Relaxed structures: amorphous Y54Si27Ti12Hf7 oxide

A learned potential made each cell by melting and quenching, and DFT then relaxed it at 0 K.

A cell of the glass, with its volume free (Hf3O64Si10Ti4Y20), relaxed in r2SCAN+rVV10:
101
Lattice="11.1785 0 0 0 11.1785 0 0 0 11.1785" pbc="T T T"
O 0.221 3.82 0.061
O 9.963 10.471 0.137
O 2.797 2.803 0.28
Y 0.287 6.083 0.317
O 9.199 5.828 0.433
O 4.945 7.773 0.397
Si 10.944 9.241 0.697
O 1.283 9.83 0.682
Y 2.308 0.662 0.787
Hf 3.074 8.649 0.754
O 6.202 3.076 0.941
O 4.282 5.41 0.864
O 7.673 9.429 0.863
O 0.316 1.368 1.271
O 1.762 7.263 1.347
O 3.791 10.384 1.37
Y 4.285 3.434 1.721
Y 7.733 4.451 1.715
Ti 4.915 6.738 1.941
O 10.45 8.62 2.118
Y 0.638 3.238 2.232
O 6.658 6.417 2.399
Y 8.184 8.21 2.519
O 0.137 5.623 2.632
O 3.812 8.019 2.734
O 3.683 1.529 2.829
O 9.646 3.672 2.751
O 2.518 4.074 3.077
O 8.719 5.989 3.529
Y 1.248 7.67 3.471
O 6.37 9.646 3.454
Si 10.091 5.14 3.572
O 4.709 5.228 3.588
Y 4.057 10.237 3.615
O 7.072 3.672 3.685
O 1.877 9.709 3.923
O 1.183 1.863 4.003
Si 3.224 4.964 4.257
Ti 2.885 2.139 4.358
Hf 6.698 5.416 4.606
O 8.636 8.784 4.621
O 2.623 6.358 4.757
Y 8.803 2.837 4.853
O 10.519 4.415 4.967
O 10.812 7.193 5.031
Ti 6.608 9.136 5.144
O 6.346 7.328 5.183
Y 0.803 11.147 5.2
O 3.195 0.664 5.349
O 10.002 1.056 5.273
O 3.21 3.791 5.413
Si 9.768 8.267 5.66
O 4.849 9.43 5.652
O 8.078 4.852 6.032
O 7.495 1.55 6.143
O 5.364 5.205 6.244
Y 4.186 7.343 6.275
O 10.532 9.596 6.265
O 5.039 2.469 6.694
O 7.31 9.907 6.73
Y 9.018 0.058 6.856
Y 10.277 5.546 6.884
O 9.195 7.543 7.026
O 1.347 0.635 7.23
O 2.665 8.502 7.206
Si 6.481 2.02 7.291
Ti 4.118 4.1 7.313
Y 3.549 0.907 7.598
O 3.058 5.779 7.641
Y 6.948 5.501 7.905
O 0.743 4.41 8.061
O 7.252 3.152 8.166
O 0.545 6.928 8.193
O 5.565 7.4 8.235
O 2.989 2.949 8.254
O 6.022 0.866 8.401
Si 1.611 5.742 8.421
Y 6.142 9.537 8.478
O 10.316 11.02 8.628
Si 0.718 0.409 8.728
Y 10.404 8.715 8.653
Si 2.684 9.146 8.653
O 3.957 10.201 8.721
O 5.07 4.442 8.807
O 9.135 5.41 8.834
O 1.231 9.881 8.933
O 0.023 1.985 9.182
O 8.175 9.537 9.442
O 2.031 0.929 9.736
Hf 1.59 3.17 9.778
O 2.941 8.11 9.905
O 2.073 5.41 9.978
Y 4.426 6.265 9.965
Y 6.671 2.434 10.173
O 6.96 5.44 10.241
Si 8.554 5.112 10.302
O 7.951 0.703 10.743
O 10.786 8.086 10.723
O 8.574 3.493 10.772
Si 8.344 10.286 10.893
Y 10.01 1.754 10.954

A cell of the glass, with its volume free (Hf2O64Si10Ti5Y20), relaxed in r2SCAN+rVV10:
101
Lattice="10.8806 0 0 0 10.8806 0 0 0 10.8806" pbc="T T T"
O 5.786 7.435 0.082
Y 2.067 10.228 0.123
Si 5.837 5.808 0.164
O 4.433 10.408 0.319
Si 8.709 2.091 0.354
O 7.063 2.338 0.408
O 9.188 7.488 0.772
O 2.528 3.651 0.883
O 0.886 6.763 0.874
Ti 5.171 1.016 1.032
O 9.294 0.836 1.172
O 9.265 3.33 1.363
Y 8.779 9.49 1.442
O 5.491 5.243 1.644
Y 9.901 5.633 1.564
Y 4.738 8.693 1.794
O 3.409 6.869 1.928
O 6.459 0.229 1.965
Y 7.099 3.849 2.223
O 2.456 9.514 2.176
O 3.846 1.61 2.276
Si 2.584 2.764 2.28
O 1.357 1.713 2.483
O 7.047 8.532 2.54
O 8.076 5.677 2.88
Y 1.449 7.502 2.879
Y 10.115 1.775 3.027
O 10.358 8.571 3.135
Y 4.129 5.451 3.448
O 2.712 3.78 3.521
O 0.168 5.71 3.469
O 9.093 10.706 3.517
O 5.447 3.548 3.636
O 7.878 2.254 3.787
Ti 7.445 7.234 3.825
O 4.76 9.659 3.808
Y 2.874 0.065 3.895
Y 6.848 10.579 4.02
Si 10.222 9.762 4.204
O 5.816 6.627 4.442
O 0.74 10.563 4.493
O 2.995 7.033 4.793
Si 4.934 3.094 5.082
O 7.284 8.74 5.081
O 10.435 2.331 5.16
O 8.515 6.534 5.306
O 3.931 1.871 5.36
Si 7.837 2.568 5.376
Y 10.269 5.12 5.4
O 8.443 3.991 5.734
O 9.834 9.523 5.731
O 4.391 4.49 5.798
Y 4.979 8.506 5.785
O 2.935 9.976 5.938
O 6.297 2.866 5.952
O 0.91 7.993 6.099
O 5.797 10.698 6.14
O 8.045 1.147 6.162
Si 2.151 6.986 6.189
Y 6.667 5.404 6.259
O 1.536 5.503 6.488
O 1.699 1.451 6.623
Si 0.131 1.988 6.643
Hf 0.829 9.966 6.685
Y 2.604 3.562 6.838
Y 8.679 8.09 6.853
Si 6.976 0.362 7.138
Y 3.903 0.545 7.34
O 0.231 3.476 7.303
O 6.395 7.379 7.252
O 3.218 7.475 7.374
O 10.407 0.724 7.477
O 9.77 5.844 7.601
O 7.839 10.053 7.815
O 7.27 4.573 8.187
O 10.349 9.135 8.198
O 4.634 9.383 8.249
O 6.183 1.161 8.281
O 3.908 2.635 8.298
O 2.11 9.851 8.414
Ti 0.383 5.102 8.521
Si 3.21 8.64 8.565
O 1.217 6.597 9.001
O 2.014 4.208 9.141
O 8.323 7.333 9.087
Ti 8.446 5.549 9.167
Hf 9.491 10.733 9.237
Y 6.029 3.107 9.291
Y 6.517 8.657 9.273
O 9.114 1.874 9.68
Ti 2.908 2.779 10.025
O 10.086 5.095 10.007
O 4.776 5.151 9.988
Y 10.532 7.774 10.02
O 2.009 1.307 10.071
O 3.053 8.185 10.111
O 8.004 9.916 10.31
O 4.599 2.356 10.737
Y 2.669 5.997 10.74
O 10.765 9.9 10.682
O 7.34 5.159 10.75

A cell of the glass, with its volume free (Hf3O64Si10Ti4Y20), relaxed in r2SCAN+rVV10:
101
Lattice="10.8288 0 0 0 10.8288 0 0 0 10.8288" pbc="T T T"
Y 7.264 7.147 0.055
O 7.712 4.946 0.3
Hf 0.053 8.151 0.271
O 1.535 9.57 0.316
O 10.075 2.841 0.358
Y 2.298 4.646 0.407
O 5.581 10.739 0.732
Ti 9.477 4.894 0.82
O 9.427 6.808 0.949
O 1.557 1.171 0.965
Y 4.068 1.623 0.996
Y 8.105 0.02 1.078
O 5.47 6.139 1.185
O 4.244 8.488 1.18
O 9.822 9.542 1.291
O 0.512 4.947 1.67
O 7.299 8.769 1.679
Si 4.298 7.018 1.844
O 2.929 6.184 1.937
O 2.919 3.292 2.148
O 5.603 2.623 2.221
Y 6.666 4.652 2.313
O 8.933 4.12 2.43
O 0.719 7.986 2.364
Y 0.777 10.368 2.49
Y 10.653 2.769 2.598
O 9.711 0.893 2.685
O 3.783 0.341 2.863
Y 5.533 9.61 2.865
O 7.112 0.653 3.043
Y 8.983 7.92 3.061
Hf 1.144 6.239 3.184
O 7.598 6.227 3.418
O 4.709 7.407 3.431
Si 6.272 1.952 3.519
O 1.541 1.622 3.674
Si 2.468 2.997 3.683
O 1.497 4.24 4.138
O 7.05 3.211 4.215
O 10.314 6.345 4.223
O 10.193 9.647 4.302
O 4.705 4.989 4.514
O 7.587 9.315 4.528
Ti 3.286 0.516 4.613
Y 8.788 0.616 4.696
Si 4.198 6.485 4.716
O 1.791 10.079 4.696
O 5.507 1.336 4.826
O 2.526 6.67 4.768
O 3.474 2.569 4.873
O 9.688 2.746 4.938
Y 8.645 4.969 4.923
O 4.382 9.742 4.902
Si 0.361 9.972 5.546
Y 5.485 3.426 5.998
O 8.205 7.03 6.036
Si 7.831 8.619 5.978
O 10.615 0.54 6.21
O 4.517 7.037 6.209
Y 1.898 4.878 6.335
Y 2.92 8.711 6.442
Ti 10.5 2.809 6.596
O 0.737 8.852 6.642
Y 5.563 10.784 6.554
O 3.274 0.199 6.703
O 1.429 2.749 6.727
O 7.236 4.581 6.711
O 10.431 4.681 6.674
O 6.484 8.822 6.833
O 9.076 9.22 6.807
O 7.748 0.903 7.072
O 3.697 4.126 7.548
O 5.252 1.969 7.627
Y 6.333 6.79 7.62
Y 10.011 7.209 7.633
O 1.653 6.607 7.704
Y 2.971 1.846 8.165
Y 9.782 10.66 8.322
O 9.84 2.522 8.427
Ti 6.894 1.129 8.769
Y 7.942 4.288 8.838
O 8.187 6.581 8.802
O 3.168 8.415 8.836
O 5.604 10.578 8.788
O 5.825 5.029 8.925
Si 4.35 4.48 9.027
O 0.899 0.557 9.144
Si 2.417 6.991 9.093
O 10.232 8.622 9.287
O 3.466 5.789 9.536
O 1.425 3.319 9.566
O 5.812 7.972 9.557
O 8.201 0.122 9.741
Si 10.658 3.23 9.706
O 10.054 4.782 9.718
O 7.022 2.553 9.769
O 3.288 0.377 10.024
O 3.993 3.336 10.132
Hf 4.689 9.478 10.153
O 1.418 6.788 10.351
Si 1.7 0.212 10.488

A cell of the glass, with its volume free (Hf2O64Si10Ti5Y20), relaxed in r2SCAN+rVV10:
101
Lattice="11.0186 0 0 0 11.0186 0 0 0 11.0186" pbc="T T T"
Y 7.828 4.627 0.202
Y 0.21 3.305 0.334
O 9.957 5.105 0.446
O 8.884 8.012 0.541
O 10.97 9.974 0.611
O 4.542 5.423 0.662
Y 8.711 10.224 0.896
O 6.981 0.902 1.076
O 4.387 8.66 1.278
O 1.908 4.574 1.559
O 1.397 1.944 1.704
Y 6.382 7.463 1.704
O 0.953 7.708 1.782
Y 2.96 6.485 1.87
Y 9.984 6.671 1.889
Ti 2.815 2.956 1.967
Si 0.429 9.227 1.965
O 9.287 1.064 2.089
O 4.397 1.851 2.088
O 7.854 3.322 2.118
Si 7.797 1.726 2.221
O 7.84 5.933 2.16
O 1.418 10.271 2.704
O 10.034 9.077 2.784
O 7.239 9.366 2.78
O 5.034 6.487 3.075
Y 3.387 9.644 3.224
Y 0.093 1.088 3.332
O 7.123 1.364 3.697
O 2.801 7.678 3.778
O 2.928 3.177 3.854
Y 8.131 4.674 3.978
O 9.816 6.233 4.014
O 10.848 3.139 4.108
Ti 6.76 10.536 4.097
O 4.989 10.781 4.142
O 5.795 4.148 4.223
Y 4.896 2.152 4.319
Si 5.402 5.736 4.464
O 9.923 0.19 4.881
Y 9.461 9.128 4.941
O 6.832 6.267 5.047
O 1.429 1.222 5.212
Hf 1.401 3.523 5.227
O 1.174 5.537 5.341
O 2.31 9.746 5.267
O 4.114 5.987 5.455
O 7.459 9.973 5.637
Ti 10.413 6.119 5.724
Hf 2.427 7.575 5.721
O 0.406 7.975 6.005
Si 2.232 0.095 6.09
O 3.697 0.794 6.247
O 9.168 4.776 6.165
O 9.078 7.454 6.3
O 5.979 1.762 6.541
O 3.138 3.579 6.645
Y 10.527 0.979 6.733
O 3.849 8.538 6.829
O 0.546 2.996 7.049
Ti 3.915 5.106 7.163
O 5.717 4.896 7.319
Y 7.469 6.32 7.258
O 9.782 9.882 7.274
Si 4.87 0.912 7.355
O 1.503 0.115 7.548
O 2.605 6.398 7.463
O 6.374 8.171 7.718
Ti 10.413 8.131 7.75
O 5.381 10.455 7.836
O 10.758 6.214 7.874
Si 4.929 8.838 7.931
O 8.954 2.029 7.957
Y 7.701 10.004 8.115
Y 6.624 3.137 8.221
Y 10.057 4.143 8.276
O 4.393 1.708 8.691
Y 2.252 2.768 8.673
O 8.017 4.73 8.813
O 8.738 7.882 8.84
O 0.68 8.491 8.942
O 3.674 4.744 9.153
Y 1.572 6.398 9.305
O 7.072 1.171 9.378
Si 8.69 1.482 9.518
O 0.906 4.334 9.549
O 4.52 8.572 9.469
O 9.387 0.05 9.769
O 0.817 1.692 9.848
Y 0.966 10.59 9.823
Si 7.922 7.904 10.248
O 7.206 9.373 10.31
O 9.123 2.731 10.45
O 5.848 3.523 10.359
Si 4.387 4.298 10.567
O 6.933 6.682 10.588
O 3.064 10.34 10.716
O 2.642 7.538 10.846
Si 3.643 8.817 10.814
Y 5.104 1.32 10.983
O 3.433 2.99 10.972

A cell of the glass, with its volume free (Hf3O64Si10Ti4Y20), relaxed in r2SCAN+rVV10:
101
Lattice="10.9478 0 0 0 10.9478 0 0 0 10.9478" pbc="T T T"
O 2.686 0.975 0.001
Ti 9.149 4.938 0.06
Y 5.609 5.093 0.302
O 4.765 8.47 0.297
O 3.372 5.485 0.426
Si 1.787 5.111 0.691
O 1.55 8.193 0.658
O 10.471 1.649 0.799
Si 0.195 9.04 0.887
Si 6.174 2.051 1.024
O 1.418 3.579 1.108
O 7.035 6.823 1.143
O 5.267 0.735 1.243
O 7.724 1.788 1.42
Hf 1.507 1.597 1.499
O 0.711 10.455 1.548
O 9.906 8.353 1.659
O 9.289 4.525 1.804
Hf 5.912 9.781 1.837
O 5.801 3.369 1.968
O 1.349 5.942 1.989
O 3.589 9.823 2.086
Y 3.238 7.478 2.213
Y 9.592 0.263 2.481
O 5.031 5.809 2.45
O 7.784 9.714 2.64
Si 6.37 6.76 2.677
O 3.138 1.918 2.766
O 5.569 8.137 3.021
Y 7.857 3.273 3.148
Ti 3.843 0.253 3.248
Y 0.162 4.346 3.205
O 0.402 1.858 3.352
Y 4.294 3.969 3.607
O 7.533 6.266 3.669
Y 9.328 7.705 3.677
O 5.556 10.81 3.698
O 8.479 1.216 4.086
O 2.347 7.69 4.106
O 10.228 9.707 4.123
O 2.123 4.159 4.183
O 9.412 3.784 4.547
O 2.595 10.898 4.494
O 10.668 6.21 4.612
O 6.375 3.538 4.719
Y 7.416 10.325 4.748
Y 1.219 9.318 5.025
Y 2.035 2.057 5.092
O 4.196 2.386 5.255
O 4.281 5.349 5.317
Y 2.028 5.973 5.479
O 8.238 8.328 5.599
Y 9.685 1.971 5.804
Si 5.655 2.673 5.88
O 6.396 1.212 6.036
Y 9.117 5.268 6.148
O 0.574 3.03 6.314
O 0.619 0.058 6.613
O 1.431 7.793 6.825
O 6.518 9.751 6.949
O 8.537 0.325 7.043
Hf 5.205 5.666 7.014
O 7.13 6.316 6.985
O 4.208 7.42 6.975
O 2.985 9.729 6.967
O 8.699 3.348 7.17
Si 6.907 0.331 7.337
O 5.665 3.528 7.285
Ti 7.575 8.155 7.292
Si 2.909 8.179 7.531
O 2.778 1.343 7.588
O 2.54 5.253 7.567
Si 1.985 10.903 7.568
O 10.643 5.564 7.652
Y 0.82 3.691 8.307
O 9.114 8.433 8.282
Y 10.135 10.598 8.538
O 6.314 1.075 8.593
Y 7.504 2.956 8.896
Y 0.311 7.178 8.886
O 1.418 10.192 8.915
O 0.262 1.64 9.114
O 4.948 5.525 9.098
O 2.652 7.738 9.084
O 6.537 8.116 9.099
Ti 3.139 5.307 9.273
Y 4.14 1.624 9.373
O 2.965 3.534 9.438
O 4.572 10.183 9.371
O 8.798 1.172 9.689
O 9.875 3.58 9.961
Si 5.64 9.135 9.99
O 1.225 5.435 10.115
Si 10.086 1.971 10.233
O 7.533 4.735 10.273
O 9.732 6.515 10.426
O 10.37 9.316 10.391
O 5.768 2.755 10.527
Y 8.38 8.173 10.715
Y 2.82 9.739 10.666
O 6.852 9.812 10.921

A cell of the glass, with its volume free (Hf2O64Si10Ti5Y20), relaxed in r2SCAN+rVV10:
101
Lattice="10.9153 0 0 0 10.9153 0 0 0 10.9153" pbc="T T T"
O 5.772 5.234 0.244
O 8.102 8.041 0.277
O 10.654 6.465 0.508
O 9.101 1.701 0.729
O 1.449 9.291 0.713
O 8.349 5.287 0.762
O 5.153 8.107 0.816
Y 5.517 0.863 0.909
Y 8.726 10.188 1.015
Hf 3.451 9.031 1.336
Si 2.964 3.082 1.539
Si 9.727 5.57 1.549
O 6.853 2.672 1.638
Y 6.732 6.775 1.621
O 2.398 7.204 1.613
O 2.437 4.595 1.826
O 3.932 10.776 2.126
O 4.431 2.703 2.17
O 10.257 4.141 2.152
O 1.985 2.096 2.339
O 7.033 10.762 2.392
Hf 8.772 2.595 2.516
Y 0.389 8.116 2.504
O 5.299 5.441 2.819
O 9.545 6.643 2.761
O 10.024 9.943 2.788
Ti 5.986 3.817 3.001
Y 3.275 6.161 3.285
O 7.801 4.258 3.403
O 10.271 1.795 3.512
O 6.945 7.564 3.568
O 3.512 8.438 3.551
Y 0.865 3.447 3.814
Y 3.421 1.128 3.86
Si 6.955 0.171 3.978
O 1.288 9.582 3.995
O 1.187 6.588 4.108
Ti 10.841 0.117 4.179
O 7.891 1.475 4.261
O 5.452 0.474 4.447
O 2.902 4.285 4.513
O 5.445 3.432 4.666
Y 8.941 5.742 4.738
Si 2.648 9.088 4.766
O 1.366 1.356 4.869
Si 6.709 8.188 5
O 7.335 9.785 5.021
O 10.646 4.542 5.285
Si 4.083 3.81 5.507
O 3.171 10.4 5.533
Si 0.941 6.864 5.713
O 5.286 8.273 5.722
O 10.036 10.711 5.704
O 10.353 7.432 5.922
O 2.221 7.986 5.935
O 3.685 2.296 6.016
O 7.726 7.324 5.981
Y 8.635 2.014 6.484
O 8.376 4.338 6.529
Y 5.211 10.419 6.477
O 4.49 4.85 6.681
Y 1.784 1.268 7.046
O 1.392 5.9 6.953
Y 9.03 9.055 7.133
O 6.456 1.457 7.174
O 10.688 2.347 7.401
Y 10.596 4.511 7.575
Y 7.165 5.804 7.584
Y 3.298 6.887 7.805
O 6.693 9.953 8.01
O 8.906 0.176 8.076
O 3.836 0.581 8.093
Y 4.761 2.675 8.09
O 2.569 3.078 8.171
O 4.149 8.957 8.168
O 7.87 7.691 8.624
O 1.768 10.071 8.632
Ti 7.166 0.701 8.802
O 8.29 2.39 8.908
O 6.034 4.333 8.862
O 5.419 6.752 8.865
Si 3.391 10.174 8.924
O 8.938 5.395 9.018
O 10.372 8.006 8.95
O 3.526 5.265 9.537
Y 10.115 1.327 9.615
O 1.309 1.44 9.615
Si 1.898 2.921 9.631
O 2.016 7.568 9.556
Si 5.107 5.405 9.729
Y 6.115 8.72 9.718
O 0.768 4.089 9.794
Ti 9.098 7.059 9.848
O 5.87 1.875 9.868
Ti 0.822 9.07 9.904
O 3.978 10.162 10.444
O 10.262 10.17 10.358
Y 7.41 3.556 10.488
O 7.039 10.639 10.513
O 3.047 2.92 10.829
Y 1.839 5.831 10.878
